Relaxed surfaces of TiHfSSe3 (Pm)

Miller indices refer to the conventional cell with roughly a = 6.3 Å, b = 3.6 Å, c = 6.7 Å, beta = 90.2°. A slab's termination, or an adsorbate's site, needn't be the most stable one. Unless it was free, the lattice is the bulk crystal's, which may come from another functional.

A (001) slab (2 Hf, 2 S, 6 Se and 2 Ti atoms), relaxed in r2SCAN with the first 4 atoms held:
12
Lattice="3.6429 0 0 0 6.3031 0 0 0 24.473" pbc="T T F"
Se 0 2.05 10.65
Se 1.821 5.304 10.595
Se 0 4.258 13.823
S 1.821 0.973 14.055
Se 0 4.271 7.497
S 1.821 0.984 7.737
Ti 0 0.021 9.058
Hf 1.821 3.133 9.055
Ti 0 0.008 15.375
Hf 1.821 3.12 15.38
Se 1.821 5.29 16.92
Se 0 2.038 16.97

A (10-2) slab (5 Hf, 5 S, 15 Se and 5 Ti atoms), relaxed in r2SCAN with the first 17 atoms held:
30
Lattice="3.6429 0 0 0 14.0917 0 0 0 31.444" pbc="T T F"
Ti 0 11.27 12.164
Se 0 13.802 12.631
Se 1.821 5.856 13.157
Hf 1.821 8.488 13.557
S 1.821 11 13.779
Se 0 3.107 14.476
Ti 0 5.637 14.992
Se 0 8.169 15.459
Se 1.821 0.223 15.985
Hf 1.821 2.855 16.385
S 1.821 5.367 16.607
Se 0 11.566 17.305
Ti 0 0.005 17.821
Se 0 2.536 18.287
Se 1.821 8.682 18.813
Hf 1.821 11.314 19.214
S 1.821 13.826 19.435
Se 1.821 3.603 7.91
Se 0 0.278 8.777
Ti 0 2.673 9.27
Se 1.821 11.508 10.328
Hf 1.821 0.052 10.763
S 1.821 2.522 11.005
Se 0 8.743 11.648
Se 0 5.941 20.18
Ti 0 8.45 20.607
Se 0 10.992 21.109
Hf 1.821 5.853 22.172
S 1.821 8.267 22.314
Se 0 4.942 23.691

A (102) slab (5 Hf, 5 S, 15 Se and 5 Ti atoms), relaxed in r2SCAN with the first 12 atoms held:
30
Lattice="3.6429 0 0 0 14.1147 0 0 0 29.3807" pbc="T T F"
Se 1.821 12.535 11.995
Hf 1.821 2.802 12.47
S 1.821 7.113 13.147
Se 0 1.122 13.409
Ti 0 5.657 13.897
Se 0 10.153 14.412
Se 1.821 4.055 14.819
Hf 1.821 8.437 15.294
S 1.821 12.748 15.971
Se 0 6.757 16.233
Ti 0 11.293 16.72
Se 0 1.673 17.236
S 1.821 9.877 7.586
Ti 0 8.45 8.583
Se 1.821 6.809 8.788
Se 0 12.979 8.763
Hf 1.821 11.288 9.626
S 1.821 1.468 10.327
Se 0 9.609 10.723
Ti 0 0.022 11.093
Se 0 4.515 11.585
Se 1.821 9.697 17.642
Hf 1.821 14.069 18.11
S 1.821 4.273 18.632
Se 0 12.403 19.065
Ti 0 2.811 19.544
Se 0 7.42 20.337
Se 1.821 1.257 20.462
Hf 1.821 5.659 20.606
Se 0 4.059 21.779
